Relaxed surfaces of Li2CuW2O8 (P-1)

Miller indices refer to the conventional cell with roughly a = 5.0 Å, b = 5.5 Å, c = 5.9 Å, alpha = 70.7°, beta = 86.0°, gamma = 66.0°. A slab's termination, or an adsorbate's site, needn't be the most stable one. Unless it was free, the lattice is the bulk crystal's, which may come from another functional.

A (010) slab with H added as an adsorbate (4 Cu, 1 H, 8 Li, 32 O and 8 W atoms, net moment 1 μB), relaxed in r2SCAN+U with the first 15 atoms held:
53
Lattice="7.3811 0 0 -1.2799 7.9169 0 0 0 24.2603" pbc="T T F"
Li 4.557 1.778 6.562
Li 0.476 5.456 6.93
O 5.666 3.255 7.043
Cu -0.256 2.139 7.105
O 5.769 0.5 7.159
O 0.978 3.614 7.3
O 1.631 6.912 7.336
O 0.742 0.626 7.416
O 6.017 5.933 7.449
O 3.444 4.547 7.471
O 3.082 1.827 7.599
W 5.169 4.505 8.274
W 2.424 0.308 8.362
W 5.376 7.666 8.574
W 2.223 3.595 8.688
O 4.448 6.24 9.284
O -0.295 7.39 9.49
O 1.561 2.154 9.575
O 3.989 3.509 9.568
O 6.391 4.217 9.658
O 1.642 4.969 9.688
O 6.13 0.982 9.775
O 3.485 0.138 9.852
Li -0.179 2.516 10.441
Li 2.892 6.36 10.472
Cu 0.131 5.325 10.827
Cu 4.525 1.268 10.946
Li 4.844 4.143 11.241
Li 1.788 0.277 11.258
O 5.556 2.461 12.005
O 6.013 5.592 12.012
O 1.232 6.401 12.023
O 2.966 1.624 12.123
O 0.674 3.102 12.222
O 3.726 7.107 12.191
O 0.104 0.484 12.317
O 3.187 4.401 12.291
W 2.503 2.973 13.226
W 5.481 6.838 13.194
W 6.806 2.133 13.292
W 2.466 6.173 13.374
O 6.056 0.728 14.249
O 1.708 4.706 14.226
O 4.226 5.902 14.243
O 1.084 2.1 14.394
O 3.671 2.709 14.541
O 6.191 3.524 14.488
O -0.662 6.679 14.508
H 5.209 3.581 14.566
O 2.061 7.449 14.571
Cu 1.674 0.379 14.819
Li -0.023 4.938 14.918
Li 4.4 1.029 15.004

A (010) slab with H added as an adsorbate (4 Cu, 1 H, 8 Li, 32 O and 8 W atoms, net moment 1 μB), relaxed in r2SCAN+U with the first 15 atoms held:
53
Lattice="7.3811 0 0 -1.2799 7.9169 0 0 0 24.2603" pbc="T T F"
Li 4.557 1.778 6.562
Li 0.476 5.456 6.93
O 5.666 3.255 7.043
Cu -0.256 2.139 7.105
O 5.769 0.5 7.159
O 0.978 3.614 7.3
O 1.631 6.912 7.336
O 0.742 0.626 7.416
O 6.017 5.933 7.449
O 3.444 4.547 7.471
O 3.082 1.827 7.599
W 5.169 4.505 8.274
W 2.424 0.308 8.362
W 5.376 7.666 8.574
W 2.223 3.595 8.688
O 4.446 6.241 9.281
O -0.292 7.388 9.488
O 1.559 2.159 9.583
O 3.983 3.522 9.58
O 6.389 4.214 9.65
O 1.635 4.968 9.689
O 6.141 0.99 9.764
O 3.481 0.141 9.858
Li 2.876 6.355 10.361
Li -0.183 2.491 10.542
Cu 0.107 5.306 10.836
Cu 4.554 1.305 10.916
Li 1.762 0.295 11.227
Li 4.815 4.162 11.298
O 5.564 2.501 11.988
O 5.974 5.634 12
O 2.983 1.614 12.082
O 1.197 6.326 12.082
O 3.72 7.19 12.13
O 0.149 0.489 12.296
O 0.668 3.215 12.315
O 3.117 4.446 12.378
W 2.466 2.905 13.206
W 5.575 6.932 13.189
W 2.587 6.268 13.268
W 6.712 2.312 13.417
O 6.063 0.77 14.238
O 4.262 5.983 14.213
O 1.087 2.069 14.382
O 6.23 3.574 14.51
O 1.798 4.751 14.512
O -0.599 6.691 14.502
O 2.113 7.468 14.521
O 3.563 2.657 14.567
Cu 1.737 0.381 14.766
Li 4.424 1.068 15.035
Li -0.062 4.978 14.954
H 2.412 4.614 15.246

A (010) slab with H added as an adsorbate (4 Cu, 1 H, 8 Li, 32 O and 8 W atoms, net moment 1 μB), relaxed in r2SCAN+U with the first 15 atoms held:
53
Lattice="7.3811 0 0 -1.2799 7.9169 0 0 0 24.2603" pbc="T T F"
Li 4.557 1.778 6.562
Li 0.476 5.456 6.93
O 5.666 3.255 7.043
Cu -0.256 2.139 7.105
O 5.769 0.5 7.159
O 0.978 3.614 7.3
O 1.631 6.912 7.336
O 0.742 0.626 7.416
O 6.017 5.933 7.449
O 3.444 4.547 7.471
O 3.082 1.827 7.599
W 5.169 4.505 8.274
W 2.424 0.308 8.362
W 5.376 7.666 8.574
W 2.223 3.595 8.688
O 4.447 6.24 9.29
O -0.291 7.389 9.485
O 1.561 2.156 9.579
O 3.987 3.509 9.573
O 6.392 4.212 9.646
O 1.646 4.969 9.693
O 6.128 0.981 9.768
O 3.488 0.152 9.861
Li -0.174 2.474 10.541
Li 2.889 6.366 10.451
Cu 0.118 5.305 10.824
Cu 4.527 1.351 10.904
Li 1.843 0.326 11.197
Li 4.809 4.183 11.264
O 5.556 2.524 11.972
O 5.982 5.656 11.972
O 1.209 6.418 12.022
O 2.971 1.672 12.086
O 0.18 0.502 12.196
O 0.642 3.226 12.263
O 3.165 4.456 12.341
O 3.739 7.108 12.281
W 5.547 7.022 13.056
W 2.46 2.968 13.226
W 6.699 2.412 13.407
W 2.406 6.158 13.366
O 6.062 0.842 14.176
O 1.701 4.746 14.299
O 4.237 5.918 14.343
O 1.048 2.111 14.364
O -0.699 6.729 14.449
O 6.18 3.707 14.46
O 3.58 2.688 14.556
H 4.566 5.036 14.586
O 2.067 7.46 14.56
Cu 1.682 0.403 14.733
Li 4.406 1.06 14.98
Li -0.034 5.061 14.979

A (010) slab with H added as an adsorbate (4 Cu, 1 H, 8 Li, 32 O and 8 W atoms, net moment 1 μB), relaxed in r2SCAN+U with the first 15 atoms held:
53
Lattice="7.3811 0 0 -1.2799 7.9169 0 0 0 24.2603" pbc="T T F"
Li 4.557 1.778 6.562
Li 0.476 5.456 6.93
O 5.666 3.255 7.043
Cu -0.256 2.139 7.105
O 5.769 0.5 7.159
O 0.978 3.614 7.3
O 1.631 6.912 7.336
O 0.742 0.626 7.416
O 6.017 5.933 7.449
O 3.444 4.547 7.471
O 3.082 1.827 7.599
W 5.169 4.505 8.274
W 2.424 0.308 8.362
W 5.376 7.666 8.574
W 2.223 3.595 8.688
O 4.446 6.243 9.287
O -0.291 7.388 9.492
O 1.558 2.164 9.59
O 3.991 3.506 9.567
O 6.392 4.223 9.656
O 1.648 4.973 9.685
O 6.142 0.986 9.768
O 3.489 0.158 9.852
Li -0.217 2.499 10.491
Li 2.875 6.37 10.485
Cu 0.132 5.346 10.814
Cu 4.557 1.264 10.955
Li 4.868 4.129 11.229
Li 1.773 0.262 11.252
O 5.572 2.479 11.996
O 5.996 5.596 11.994
O 1.235 6.436 12.005
O 2.965 1.653 12.136
O 0.651 3.198 12.201
O 3.158 4.423 12.239
O 3.702 7.179 12.189
O 0.089 0.478 12.328
W 2.336 3.043 13.054
W 5.463 6.888 13.112
W 6.686 2.265 13.447
W 2.433 6.259 13.417
O 1.662 4.783 14.208
O 4.153 5.941 14.21
O 5.962 0.825 14.288
O 1.075 2.116 14.337
O 6.191 3.599 14.468
O -0.779 6.697 14.525
O 3.561 2.832 14.583
O 1.985 7.55 14.571
H 4.165 3.586 14.696
Cu 1.536 0.373 14.824
Li -0.084 5.015 14.927
Li 4.288 1.133 15.011

A (010) slab (4 Cu, 8 Li, 32 O and 8 W atoms), relaxed in r2SCAN+U with the first 15 atoms held:
52
Lattice="7.3811 0 0 -1.2799 7.9169 0 0 0 24.2603" pbc="T T F"
Li 4.557 1.778 6.562
Li 0.476 5.456 6.93
O 5.666 3.255 7.043
Cu -0.256 2.139 7.105
O 5.769 0.5 7.159
O 0.978 3.614 7.3
O 1.631 6.912 7.336
O 0.742 0.626 7.416
O 6.017 5.933 7.449
O 3.444 4.547 7.471
O 3.082 1.827 7.599
W 5.169 4.505 8.274
W 2.424 0.308 8.362
W 5.376 7.666 8.574
W 2.223 3.595 8.688
O 4.444 6.244 9.287
O -0.293 7.393 9.492
O 1.551 2.157 9.566
O 3.99 3.507 9.572
O 6.395 4.246 9.657
O 1.662 4.963 9.713
O 6.113 0.985 9.757
O 3.483 0.138 9.856
Li -0.185 2.447 10.532
Li 2.886 6.389 10.504
Cu 4.51 1.332 10.88
Cu 0.178 5.291 10.879
Li 1.822 0.217 11.229
Li 4.853 4.193 11.253
O 5.535 2.527 11.905
O 2.905 1.679 12.002
O 6.077 5.619 12.047
O 1.344 6.335 12.102
O 0.086 0.507 12.194
O 3.749 7.075 12.187
O 0.65 3.188 12.268
O 3.294 4.337 12.472
W 5.516 6.986 13.072
W 2.362 2.915 13.185
W 6.594 2.357 13.399
W 2.569 6.076 13.483
O 5.937 0.837 14.161
O 0.896 2.038 14.344
O 1.721 4.649 14.31
O 4.295 6.034 14.288
O 6.109 3.67 14.425
O -0.621 6.966 14.461
O 3.251 2.164 14.599
Cu 1.894 0.524 14.654
O 2.072 7.326 14.715
Li -0.117 5.124 14.832
Li 4.461 0.885 15.197
